Relaxed surfaces of Al2MnFe (I4/mmm)

Miller indices refer to the conventional cell with roughly a = 3.8 Å, c = 7.4 Å. A slab's termination, or an adsorbate's site, needn't be the most stable one. Unless it was free, the lattice is the bulk crystal's, which may come from another functional.

A (112) slab (20 Al, 10 Fe and 10 Mn atoms), relaxed in r2SCAN:
40
Lattice="5.3855 0 0 0 9.1339 0 0 0 22.9796" pbc="T T F"
Al 1.366 0.905 7.01
Al 4.02 0.905 7.01
Al 1.366 5.472 7.01
Al 4.02 5.472 7.01
Mn 0 3.166 7.095
Mn 0 7.733 7.095
Fe 2.693 3.187 7.297
Fe 2.693 7.754 7.297
Fe 0 1.604 9.33
Mn 2.693 1.577 9.313
Al 1.338 3.896 9.311
Al 4.048 3.896 9.311
Mn 2.693 6.144 9.313
Fe 0 6.171 9.33
Al 1.338 8.463 9.311
Al 4.048 8.463 9.311
Mn 0 0 11.49
Fe 2.693 0 11.49
Al 1.353 2.283 11.49
Al 4.032 2.283 11.49
Mn 0 4.567 11.49
Fe 2.693 4.567 11.49
Al 1.353 6.85 11.49
Al 4.032 6.85 11.49
Fe 0 2.963 13.649
Fe 0 7.53 13.649
Al 1.338 0.671 13.668
Al 4.048 0.671 13.668
Mn 2.693 2.99 13.667
Al 1.338 5.237 13.668
Al 4.048 5.237 13.668
Mn 2.693 7.557 13.667
Fe 2.693 1.38 15.682
Fe 2.693 5.947 15.682
Mn 0 1.401 15.884
Mn 0 5.968 15.884
Al 1.366 3.662 15.97
Al 4.02 3.662 15.97
Al 1.366 8.229 15.97
Al 4.02 8.229 15.97

A (100) slab (12 Al, 6 Fe and 6 Mn atoms), relaxed in r2SCAN:
24
Lattice="3.8081 0 0 0 7.3773 0 0 0 23.8003" pbc="T T F"
Al 1.904 1.951 7.034
Al 1.904 5.426 7.034
Mn 0 0 7.108
Fe 0 3.689 7.243
Fe 1.904 0 8.984
Al 0 1.854 9.02
Al 0 5.524 9.02
Mn 1.904 3.689 9.077
Mn 0 0 10.923
Al 1.904 1.845 10.947
Al 1.904 5.533 10.947
Fe 0 3.689 10.974
Fe 1.904 0 12.826
Al 0 1.844 12.854
Mn 1.904 3.689 12.877
Al 0 5.533 12.854
Mn 0 0 14.723
Al 1.904 1.835 14.78
Fe 0 3.689 14.816
Al 1.904 5.542 14.78
Fe 1.904 0 16.557
Mn 1.904 3.689 16.691
Al 0 1.737 16.767
Al 0 5.64 16.767

A (110) slab (16 Al, 8 Fe and 8 Mn atoms), relaxed in r2SCAN:
32
Lattice="5.3855 0 0 0 7.3773 0 0 0 25.051" pbc="T T F"
Mn 0 3.689 7.324
Fe 2.693 3.689 7.421
Al 1.358 1.695 8.377
Al 4.028 1.695 8.377
Al 1.358 5.683 8.377
Al 4.028 5.683 8.377
Mn 0 0 9.842
Fe 2.693 0 9.847
Fe 0 3.689 9.907
Mn 2.693 3.689 9.87
Al 1.347 1.817 11.159
Al 4.038 1.817 11.159
Al 1.347 5.56 11.159
Al 4.038 5.56 11.159
Fe 0 0 12.544
Mn 2.693 0 12.543
Mn 0 3.689 12.508
Fe 2.693 3.689 12.507
Al 1.345 1.872 13.892
Al 4.04 1.872 13.892
Al 1.345 5.506 13.892
Al 4.04 5.506 13.892
Fe 2.693 0 15.143
Mn 0 0 15.182
Fe 0 3.689 15.203
Mn 2.693 3.689 15.208
Al 1.335 1.994 16.673
Al 4.05 1.994 16.673
Al 1.335 5.383 16.673
Al 4.05 5.383 16.673
Fe 0 0 17.631
Mn 2.693 0 17.726

A (111) slab (40 Al, 20 Fe and 20 Mn atoms, net moment 0.1 μB), relaxed in r2SCAN:
80
Lattice="5.3855 0 0 0 15.7067 0 0 0 26.9276" pbc="T T F"
Mn 0 2.427 7.21
Fe 2.693 2.402 7.324
Al 1.359 0.209 7.618
Al 4.027 0.209 7.618
Al 1.357 8.26 7.817
Al 4.029 8.26 7.817
Mn 2.693 6.038 8.331
Mn 0 13.782 8.398
Fe 0 6.103 8.547
Fe 2.693 13.841 8.551
Al 1.361 11.605 8.882
Al 4.024 11.605 8.882
Al 1.345 3.87 8.955
Al 4.04 3.87 8.955
Fe 0 1.614 9.707
Mn 2.693 1.572 9.656
Mn 0 9.491 9.656
Fe 2.693 9.522 9.703
Al 1.354 7.321 10.337
Al 4.032 7.321 10.337
Al 1.341 15.12 10.283
Al 4.045 15.12 10.283
Mn 0 5.085 10.937
Fe 2.693 5.102 10.929
Fe 0 12.925 10.941
Mn 2.693 12.903 10.935
Al 1.353 2.904 11.54
Al 4.032 2.904 11.54
Al 1.341 10.732 11.544
Al 4.044 10.732 11.544
Mn 0 0.683 12.189
Fe 2.693 0.695 12.186
Fe 0 8.565 12.245
Mn 2.693 8.548 12.252
Al 1.34 6.351 12.845
Al 4.046 6.351 12.845
Al 1.351 14.193 12.823
Al 4.035 14.193 12.823
Fe 0 4.16 13.464
Mn 2.693 4.16 13.464
Mn 0 12.014 13.464
Fe 2.693 12.014 13.464
Al 1.34 1.969 14.083
Al 4.046 1.969 14.083
Al 1.351 9.834 14.105
Al 4.035 9.834 14.105
Mn 0 7.637 14.738
Fe 2.693 7.625 14.742
Fe 0 15.462 14.683
Mn 2.693 15.479 14.676
Al 1.353 5.417 15.388
Al 4.032 5.417 15.388
Al 1.341 13.295 15.384
Al 4.044 13.295 15.384
Mn 0 3.235 15.991
Fe 2.693 3.218 15.999
Fe 0 11.102 15.987
Mn 2.693 11.124 15.993
Al 1.354 1 16.59
Al 4.032 1 16.59
Al 1.341 8.907 16.644
Al 4.045 8.907 16.644
Fe 0 6.707 17.221
Fe 2.693 14.505 17.225
Mn 2.693 6.749 17.272
Mn 0 14.536 17.272
Al 1.345 4.451 17.973
Al 4.04 4.451 17.973
Al 1.361 12.422 18.046
Al 4.024 12.422 18.046
Fe 0 2.217 18.381
Fe 2.693 10.186 18.376
Mn 0 10.245 18.529
Mn 2.693 2.282 18.597
Al 1.357 0.06 19.111
Al 4.029 0.06 19.111
Al 1.359 8.111 19.309
Al 4.027 8.111 19.309
Fe 2.693 5.918 19.604
Mn 0 5.894 19.718
